Relaxed surfaces of Fe2B (I4/mcm)

Miller indices refer to the conventional cell with roughly a = 5.0 Å, c = 4.2 Å. A slab's termination, or an adsorbate's site, needn't be the most stable one. Unless it was free, the lattice is the bulk crystal's, which may come from another functional.

A (211) slab (12 B and 24 Fe atoms, net moment 42 μB), relaxed in PBEsol:
36
Lattice="4.091 0 0 -0.9248 6.4228 0 0 0 24.9428" pbc="T T F"
B 1.631 4.209 7.229
Fe 0.512 0.832 7.314
Fe -0.438 4.613 7.524
Fe 2.628 2.376 7.599
B 0.609 2.86 7.785
Fe 1.604 6.147 7.873
B 3.511 1.133 9.083
Fe 1.572 4.147 9.259
Fe 1.476 1.541 9.499
Fe -0.456 5.765 9.512
Fe 3.601 3.146 9.811
B 1.587 6.138 9.993
B 0.519 4.604 11.023
Fe 3.548 1.16 11.169
Fe 1.524 2.79 11.487
Fe 2.573 4.943 11.501
Fe 1.46 0.16 11.803
B 3.573 3.131 11.965
B 2.498 1.61 12.978
Fe 0.52 4.581 13.139
Fe 2.573 6.221 13.442
Fe 0.456 1.951 13.455
Fe 2.523 3.582 13.774
B 1.461 0.137 13.92
B -0.532 5.026 14.95
Fe 2.47 1.596 15.132
Fe 0.504 3.2 15.444
Fe 1.511 5.399 15.43
Fe 0.408 0.594 15.684
B 2.561 3.608 15.859
Fe -0.549 5.018 17.069
B 1.371 1.881 17.157
Fe 3.444 2.366 17.344
Fe 2.418 0.129 17.419
Fe 1.468 3.909 17.629
B 0.349 0.532 17.714

A (112) slab (12 B and 24 Fe atoms, net moment 43.9 μB), relaxed in PBEsol:
36
Lattice="4.091 0 0 0 7.048 0 0 0 24.2741" pbc="T T F"
Fe 0.602 1.762 7.146
Fe 3.678 4.073 7.679
Fe 3.678 6.499 7.679
B 1.644 0.067 7.76
B 1.644 3.457 7.76
Fe 2.682 1.762 8.271
Fe 1.596 5.286 8.661
B 2.609 3.528 9.442
B 2.609 7.044 9.442
Fe 0.576 0.593 9.492
Fe 0.576 2.931 9.492
Fe 3.676 5.286 10.007
Fe 2.656 1.762 10.656
Fe 1.659 4.13 11.236
Fe 1.659 6.442 11.236
B 3.698 3.531 11.26
B 3.698 7.041 11.26
Fe 0.643 1.762 11.842
Fe 3.709 5.286 12.432
B 0.654 0.007 13.014
Fe 2.693 0.606 13.038
Fe 2.693 2.918 13.038
B 0.654 3.517 13.014
Fe 1.696 5.286 13.618
Fe 0.676 1.762 14.267
B 1.743 0.004 14.832
B 1.743 3.52 14.832
Fe 3.776 4.117 14.782
Fe 3.776 6.455 14.782
Fe 2.756 1.762 15.613
Fe 1.67 5.286 16.003
B 2.708 3.591 16.514
B 2.708 6.981 16.514
Fe 0.674 0.549 16.595
Fe 0.674 2.975 16.595
Fe 3.75 5.286 17.128

A (101) slab (8 B and 16 Fe atoms, net moment 28.6 μB), relaxed in PBEsol:
24
Lattice="4.091 0 0 -1.0554 3.9525 0 0 0 25.8507" pbc="T T F"
Fe 0.525 1.66 7.139
B -0.489 3.513 7.427
Fe 2.572 0.087 7.591
Fe 2.579 2.174 8.616
B 0.53 2.747 8.949
Fe 0.541 0.625 9.223
Fe 2.626 0.084 10.268
B 1.584 1.926 10.529
Fe -0.47 2.457 10.796
Fe 0.593 0.584 11.86
B 2.637 1.116 12.127
Fe 1.596 2.955 12.403
Fe -0.41 2.419 13.448
B 3.695 0.304 13.724
Fe 1.648 0.837 13.991
Fe 1.656 2.916 15.055
B -0.398 3.447 15.321
Fe 3.706 1.337 15.583
Fe 1.701 0.795 16.628
B 0.656 2.626 16.902
Fe 2.698 3.199 17.235
Fe -0.33 1.333 18.26
B 1.675 1.86 18.424
Fe 0.661 3.713 18.712

A (521) slab (24 B and 48 Fe atoms, net moment 84.6 μB), relaxed in PBEsol:
72
Lattice="7.1608 0 0 -1.6597 7.9785 0 0 0 24.5282" pbc="T T F"
Fe 4.44 0.185 7.227
B 2.807 1.468 7.257
Fe 4.005 5.767 7.337
Fe 1.611 5.78 7.423
Fe 2.676 3.503 7.542
B 4.358 2.254 7.625
Fe 0.898 1.956 8.01
B 6.336 3.228 8.066
B 0.76 4.016 8.179
Fe 0.442 7.702 8.172
Fe -0.782 5.376 8.292
Fe 5.2 7.608 8.26
Fe 4.588 3.845 8.903
B 2.861 5.07 8.941
Fe 5.725 1.508 8.969
Fe 3.304 1.517 9.234
Fe 2.83 7.16 9.25
B 4.598 5.936 9.358
Fe 1.011 5.67 9.839
B -0.729 6.892 9.788
Fe -0.215 3.353 10.027
Fe 2.14 3.371 9.986
Fe 0.934 1.011 10.128
B 1.022 7.771 10.231
B 4.565 0.758 10.686
Fe 4.64 7.54 10.772
Fe 3.407 5.186 10.934
Fe 5.814 5.167 10.899
Fe 4.556 2.849 11.04
B 6.307 1.654 11.097
B 0.981 2.572 11.593
Fe 2.743 1.392 11.687
Fe -0.146 7.024 11.828
Fe 2.253 7.013 11.804
B 2.767 3.481 12.03
Fe 1.017 4.673 11.96
B 4.617 4.415 12.499
Fe 6.367 3.223 12.568
Fe 0.369 0.872 12.7
Fe 5.132 0.883 12.724
Fe 4.641 6.504 12.841
B -0.757 5.324 12.935
B 1.077 6.242 13.431
Fe 2.829 5.047 13.488
Fe 1.57 2.729 13.629
Fe 3.978 2.71 13.594
Fe 2.744 0.356 13.756
B 2.819 7.138 13.842
B 6.363 0.125 14.297
Fe -0.71 6.885 14.4
Fe 0.439 4.543 14.501
Fe 5.245 4.525 14.543
B 0.953 1.004 14.74
Fe 6.374 2.226 14.689
B 2.786 1.96 15.17
Fe 4.555 0.736 15.278
Fe 4.08 6.379 15.294
B 4.524 2.826 15.588
Fe 2.797 4.051 15.625
Fe 1.659 6.389 15.559
Fe 1.006 2.521 16.236
Fe 2.185 0.288 16.268
B -0.536 3.88 16.35
Fe 6.942 0.194 16.356
B 1.049 4.668 16.462
Fe -0.674 5.94 16.519
B 3.026 5.642 16.903
Fe 4.709 4.393 16.986
Fe 5.774 2.116 17.106
Fe 3.379 2.129 17.191
B 4.578 6.428 17.271
Fe 2.944 7.711 17.301

A (312) slab (18 B and 36 Fe atoms, net moment 64.5 μB), relaxed in PBEsol:
54
Lattice="4.091 0 0 0.1306 10.0466 0 0 0 25.4411" pbc="T T F"
B 2.687 8.117 7.227
Fe 2.524 0.14 7.525
Fe 0.62 8.56 7.5
Fe 1.562 4.849 7.969
Fe 3.679 6.411 7.953
B 1.668 6.922 8.088
B 3.536 1.831 8.415
Fe 1.528 2.298 8.639
Fe 3.582 3.891 8.739
Fe 0.468 0.168 9.096
Fe 2.634 8.541 9.216
B 2.516 0.612 9.575
B 0.478 5.526 9.644
Fe 2.536 6.007 9.985
Fe 0.571 7.649 9.975
Fe 1.517 3.849 10.402
Fe 3.55 2.22 10.454
B 3.563 4.317 10.819
B 1.572 9.335 10.846
Fe 1.462 1.371 11.248
Fe 3.635 9.753 11.248
Fe 0.515 5.964 11.686
Fe 2.577 7.638 11.675
B 2.499 3.022 12.108
B 0.535 8.064 12.077
Fe 0.457 3.457 12.522
Fe 2.518 5.116 12.505
Fe 3.504 1.329 12.919
Fe 1.573 9.717 12.936
B 1.462 1.765 13.333
B 3.556 6.769 13.364
Fe 1.514 7.196 13.766
Fe 3.576 8.869 13.755
Fe 2.498 3.415 14.193
Fe 0.456 5.08 14.194
B 0.398 0.47 14.622
B 2.519 5.499 14.595
Fe 2.443 0.938 15.039
Fe 0.411 2.567 14.987
Fe 3.52 7.184 15.466
Fe 1.555 8.827 15.456
B 3.613 9.308 15.797
B 1.445 4.174 15.866
Fe 1.457 6.292 16.225
Fe 3.493 4.619 16.345
Fe 0.378 0.896 16.702
Fe 2.432 2.488 16.802
B 0.424 2.956 17.027
B 2.423 7.911 17.353
Fe 0.412 8.423 17.488
Fe 2.529 9.984 17.472
Fe 1.436 4.646 17.916
Fe 3.471 6.274 17.941
B 1.404 6.716 18.214

A (312) slab (18 B and 36 Fe atoms, net moment 64.2 μB), relaxed in PBEsol:
54
Lattice="4.091 0 0 0.1306 10.0466 0 0 0 25.0347" pbc="T T F"
Fe 0.519 1.136 7.138
Fe 2.557 2.681 7.143
B 0.508 3.115 7.599
B 2.676 8.182 7.645
Fe 2.525 0.175 7.91
Fe 0.61 8.631 7.865
Fe 1.539 4.823 8.332
Fe 3.666 6.448 8.348
B 1.648 6.938 8.423
B 3.578 1.85 8.8
Fe 3.55 3.953 9.135
Fe 1.54 2.264 9.221
Fe 0.466 0.132 9.57
Fe 2.628 8.519 9.641
B 2.516 0.556 10.012
B 0.475 5.533 10.044
Fe 2.524 6.018 10.375
Fe 0.567 7.648 10.372
Fe 3.551 2.236 10.864
Fe 1.522 3.893 10.862
B 3.565 4.335 11.243
B 1.578 9.327 11.271
Fe 1.463 1.374 11.682
Fe 3.633 9.746 11.694
Fe 0.513 5.971 12.099
Fe 2.581 7.628 12.084
B 0.538 8.057 12.484
B 2.497 3.029 12.55
Fe 2.522 5.115 12.935
Fe 0.455 3.457 12.951
Fe 3.494 1.34 13.341
Fe 1.573 9.711 13.353
B 1.458 1.758 13.764
B 3.562 6.75 13.792
Fe 1.514 7.193 14.173
Fe 3.576 8.849 14.171
Fe 2.469 3.437 14.663
Fe 0.512 5.068 14.66
B 0.389 0.483 15.023
B 2.56 5.552 14.991
Fe 0.407 2.566 15.394
Fe 2.439 0.907 15.465
Fe 1.495 8.821 15.814
Fe 3.577 7.133 15.9
B 3.549 9.235 16.234
B 1.388 4.148 16.611
Fe 3.46 4.638 16.686
Fe 1.497 6.262 16.703
Fe 0.38 0.864 17.125
Fe 2.426 2.455 17.17
B 0.36 2.903 17.39
B 2.528 7.971 17.436
Fe 0.479 8.405 17.892
Fe 2.516 9.949 17.897

A (413) slab (24 B and 48 Fe atoms, net moment 86.5 μB), relaxed in PBEsol:
72
Lattice="4.091 0 0 1.1859 13.8514 0 0 0 25.5245" pbc="T T F"
B 3.747 12.094 7.233
Fe 2.518 0.327 7.349
Fe 1.678 12.561 7.464
B 3.535 2.07 8.052
Fe 4.736 10.463 8.109
Fe 3.576 4.192 8.244
B 2.724 10.984 8.196
Fe 1.529 2.548 8.335
Fe 2.616 8.913 8.273
Fe 0.468 0.495 8.906
B 4.581 5.961 8.985
Fe 4.634 8.037 9.126
Fe 2.573 6.444 9.174
Fe 3.689 12.695 9.176
B 2.517 0.976 9.356
Fe 1.514 4.359 9.8
B 1.535 9.746 9.876
Fe 3.556 2.709 10.039
Fe 1.628 11.888 10.01
B 3.563 4.852 10.247
Fe 3.592 10.255 10.171
B 2.636 13.654 10.722
Fe 2.574 8.148 10.787
Fe 1.467 1.921 10.93
Fe 4.602 6.526 10.986
Fe 3.51 0.255 11.088
B 4.619 8.648 11.159
B 2.499 3.652 11.61
Fe 3.633 12.037 11.703
Fe 2.517 5.761 11.854
Fe 1.569 10.371 11.869
Fe 0.465 4.113 11.989
B 1.592 12.501 12.063
Fe 3.502 2.036 12.592
B 3.556 7.478 12.56
Fe 1.444 0.377 12.765
Fe 3.571 9.602 12.759
Fe 1.514 7.943 12.933
B 1.459 2.501 12.964
Fe 4.551 5.866 13.535
B 4.61 11.33 13.462
Fe 2.499 4.218 13.671
Fe 4.633 13.46 13.656
Fe 2.569 11.794 13.822
B 2.516 6.327 13.915
B 0.397 1.331 14.365
Fe 1.506 9.724 14.437
Fe 0.414 3.453 14.539
Fe 3.549 8.058 14.595
Fe 2.442 1.831 14.738
B 3.566 10.177 14.802
B 1.453 5.127 15.277
Fe 2.609 13.575 15.354
Fe 1.46 7.27 15.485
Fe 4.574 11.942 15.514
B 3.481 0.234 15.648
Fe 3.502 5.62 15.724
B 2.499 9.004 16.168
Fe 2.512 11.135 16.349
Fe 0.382 1.942 16.399
Fe 2.443 3.535 16.351
B 0.435 4.018 16.539
Fe 4.548 9.484 16.618
Fe 3.487 7.431 17.189
Fe 2.4 1.066 17.251
Fe 1.44 5.787 17.28
B 3.478 12.846 17.328
Fe 1.466 13.367 17.416
B 1.481 7.909 17.473
Fe 4.524 11.269 18.06
Fe 2.498 9.652 18.176
B 2.455 11.737 18.292

A (213) slab (18 B and 36 Fe atoms, net moment 66.2 μB), relaxed in PBEsol:
54
Lattice="4.091 0 0 -1.0554 10.7225 0 0 0 24.7202" pbc="T T F"
Fe 0.615 1.311 7.152
Fe 2.656 9.673 7.365
B 0.618 10.261 7.504
B 1.643 2.912 8.025
Fe 3.678 3.541 8.04
Fe 2.695 1.156 8.257
Fe 0.579 8.359 8.26
Fe -0.433 5.976 8.413
B 1.612 6.555 8.607
Fe 1.597 4.594 9.193
B 1.584 9.969 9.176
Fe -0.454 10.559 9.298
Fe 2.658 8.148 9.4
Fe 0.578 2.136 9.653
B 2.607 2.723 9.695
B 2.604 6.207 10.257
Fe 0.573 6.787 10.399
Fe -0.419 4.372 10.525
Fe 2.655 0.792 10.622
Fe 0.601 9.076 10.826
B 2.639 9.675 10.933
B 3.7 2.431 11.495
Fe 1.658 3.026 11.567
Fe 0.647 0.587 11.802
Fe 2.655 7.734 11.775
Fe 1.658 5.31 11.926
B -0.387 5.895 12.05
B -0.407 9.387 12.671
Fe 1.638 9.971 12.794
Fe -0.386 3.972 12.919
Fe 0.642 7.547 12.946
Fe 2.694 1.533 13.153
B 0.653 2.128 13.226
B 0.658 5.607 13.787
Fe 2.696 6.206 13.894
Fe 1.697 3.767 14.098
Fe 0.68 0.187 14.196
Fe 2.724 8.494 14.321
B 0.693 9.074 14.463
B 1.745 1.836 15.025
Fe 3.775 2.423 15.067
Fe 0.639 7.133 15.32
Fe -0.34 4.722 15.422
B 1.713 5.313 15.544
Fe 1.7 10.687 15.527
B 1.685 8.726 16.113
Fe -0.361 9.305 16.307
Fe 1.657 3.403 16.463
Fe 2.718 6.923 16.46
Fe 0.674 1.018 16.68
B 2.709 1.646 16.695
B 2.679 5.02 17.217
Fe 0.641 5.608 17.355
Fe 3.737 3.248 17.568

A (314) slab (24 B and 48 Fe atoms, net moment 88.1 μB), relaxed in PBEsol:
72
Lattice="4.091 0 0 1.9802 14.5435 0 0 0 24.8424" pbc="T T F"
Fe 0.618 1.079 7.155
Fe 5.695 13.258 7.193
B 3.659 13.826 7.373
Fe 2.629 9.488 8.009
Fe 3.621 11.872 7.993
B 1.643 2.615 8.145
Fe 2.696 0.845 8.247
Fe 3.677 3.243 8.207
B 4.669 10.046 8.195
Fe 3.652 5.656 8.759
Fe 4.663 8.071 8.782
B 1.603 6.224 8.996
B 4.624 13.415 9.022
Fe 1.613 11.58 9.101
Fe 2.585 13.993 9.186
Fe 1.595 4.215 9.426
Fe 0.577 1.718 9.71
B 2.605 2.302 9.795
B 1.579 9.597 9.85
Fe 2.649 7.755 9.903
Fe 3.634 10.179 10.011
Fe 2.657 0.305 10.579
B 2.597 5.743 10.609
Fe 3.643 12.413 10.606
Fe 3.67 3.886 10.741
Fe 4.655 6.31 10.799
B 5.679 12.99 10.752
Fe 4.688 8.562 11.407
Fe 1.6 10.998 11.45
B 3.699 1.873 11.567
B 2.644 9.148 11.564
Fe 0.649 0.009 11.742
Fe 1.657 2.458 11.686
Fe 1.653 4.713 12.204
Fe 2.65 7.144 12.236
B 3.698 5.284 12.375
B 2.634 12.566 12.468
Fe 3.683 10.706 12.606
Fe 4.679 13.138 12.639
Fe 3.704 3.298 13.101
Fe 2.695 0.848 13.157
B 0.653 1.434 13.275
B 3.688 8.702 13.278
Fe 4.732 6.852 13.393
Fe 1.644 9.288 13.436
Fe 1.677 11.54 14.044
B 4.744 4.86 14.09
Fe 2.662 13.964 14.101
Fe 2.689 5.437 14.237
B 3.735 12.107 14.233
Fe 1.695 3.002 14.264
Fe 2.699 7.672 14.832
Fe 3.684 10.096 14.94
B 1.747 1.004 15.048
B 4.753 8.253 14.993
Fe 3.775 1.589 15.132
Fe 4.737 13.635 15.416
Fe 3.747 3.857 15.656
Fe 4.719 6.27 15.741
B 1.708 4.435 15.821
B 4.729 11.626 15.846
Fe 1.669 9.779 16.061
Fe 2.68 12.195 16.084
Fe 0.675 0.063 16.636
Fe 1.656 2.462 16.595
B 1.663 7.804 16.647
B 2.709 0.692 16.697
Fe 2.712 5.978 16.849
Fe 3.704 8.362 16.833
B 2.674 4.024 17.469
Fe 0.637 4.592 17.649
Fe 3.734 2.228 17.687

A (314) slab (24 B and 48 Fe atoms, net moment 88.7 μB), relaxed in PBEsol:
72
Lattice="4.091 0 0 1.9802 14.5435 0 0 0 23.975" pbc="T T F"
Fe 0.606 1.118 7.148
Fe 5.687 13.293 7.178
Fe 1.553 4.694 7.416
B 4.71 6.528 7.358
Fe 2.608 7.152 7.359
B 3.649 13.867 7.364
Fe 2.603 9.525 7.935
Fe 3.613 11.914 7.966
B 1.623 2.677 8.12
Fe 3.641 3.246 8.186
B 4.647 10.094 8.16
Fe 2.687 0.878 8.252
Fe 4.643 8.099 8.588
Fe 3.613 5.541 8.743
B 1.57 6.164 8.948
B 4.619 13.445 9.009
Fe 1.6 11.611 9.082
Fe 2.581 14.024 9.175
Fe 0.592 1.733 9.727
Fe 1.593 4.143 9.669
B 2.632 2.306 9.82
B 1.554 9.607 9.791
Fe 2.621 7.751 9.891
Fe 3.61 10.173 9.97
Fe 2.661 0.316 10.589
B 2.626 5.732 10.64
Fe 3.638 12.419 10.578
B 5.68 13.002 10.737
Fe 3.675 3.863 10.822
Fe 4.666 6.315 10.78
Fe 4.687 8.56 11.36
Fe 1.598 11 11.416
B 2.64 9.139 11.531
B 3.702 1.865 11.599
Fe 0.656 0.018 11.745
Fe 1.658 2.443 11.731
Fe 1.639 4.719 12.244
Fe 2.64 7.145 12.23
B 3.686 5.297 12.375
B 2.637 12.567 12.444
Fe 3.679 10.707 12.559
Fe 4.681 13.146 12.615
Fe 2.721 0.848 13.195
Fe 3.713 3.3 13.153
B 3.688 8.704 13.238
B 0.671 1.431 13.335
Fe 4.727 6.847 13.386
Fe 1.639 9.287 13.397
Fe 1.667 11.533 14.005
Fe 2.656 13.955 14.084
B 0.665 4.857 14.155
Fe 2.705 5.429 14.248
B 3.723 12.099 14.184
Fe 1.704 3.02 14.306
Fe 2.696 7.683 14.8
Fe 3.677 10.095 14.893
B 1.727 0.999 15.027
B 4.749 8.261 14.966
Fe 3.775 1.621 15.232
Fe 4.725 13.608 15.387
Fe 4.701 6.285 15.723
Fe 3.747 3.917 15.789
B 4.721 11.613 15.815
B 1.673 4.486 15.855
Fe 1.664 9.793 16.009
Fe 2.674 12.182 16.04
Fe 0.689 0.01 16.616
B 2.678 0.635 16.617
Fe 1.743 2.468 16.559
B 1.628 7.839 16.611
Fe 2.69 6.045 16.827
Fe 3.681 8.413 16.797

A (213) slab (18 B and 36 Fe atoms, net moment 66.8 μB), relaxed in PBEsol:
54
Lattice="4.091 0 0 -1.0554 10.7225 0 0 0 24.1405" pbc="T T F"
Fe 2.609 0.399 7.177
B -0.436 10.51 7.232
Fe -0.459 5.156 7.424
Fe 0.502 8.697 7.429
Fe 2.622 2.78 7.6
B 0.584 3.381 7.766
B 0.57 6.752 8.291
Fe 2.586 7.324 8.312
Fe 0.556 1.434 8.353
Fe 1.619 4.97 8.551
Fe 2.558 9.646 8.697
B 0.518 10.275 8.848
B 1.556 3.039 9.425
Fe 3.614 3.618 9.563
Fe 2.624 1.206 9.678
Fe 0.536 8.323 9.723
Fe -0.467 5.916 9.953
B 1.576 6.502 10.008
B 1.574 9.978 10.576
Fe -0.476 10.572 10.667
Fe 1.605 4.568 10.914
Fe 2.62 8.131 10.889
Fe 0.6 2.13 11.079
B 2.641 2.722 11.203
B 2.641 6.198 11.807
Fe 0.6 6.785 11.895
Fe 2.646 0.789 12.058
Fe -0.404 4.367 12.083
Fe 0.586 9.094 12.245
B 2.636 9.681 12.333
B 3.691 2.435 12.938
Fe 1.641 3.026 13.061
Fe 0.636 0.588 13.227
Fe 2.657 7.748 13.251
Fe 1.661 5.307 13.474
B -0.388 5.901 13.564
B -0.39 9.376 14.132
Fe 1.653 9.963 14.188
Fe 0.65 7.556 14.417
Fe -0.383 3.95 14.462
Fe 2.719 1.538 14.578
B 0.685 2.118 14.716
B 0.668 5.604 15.292
Fe 2.718 6.233 15.444
Fe 0.622 0.187 15.59
Fe 1.686 3.722 15.788
Fe 2.691 8.555 15.828
B 0.616 9.127 15.849
B 1.658 1.775 16.375
Fe 3.71 2.376 16.541
Fe 2.7 0.001 16.717
Fe 0.684 7.182 16.711
B 1.622 5.369 16.908
Fe -0.367 4.757 16.963
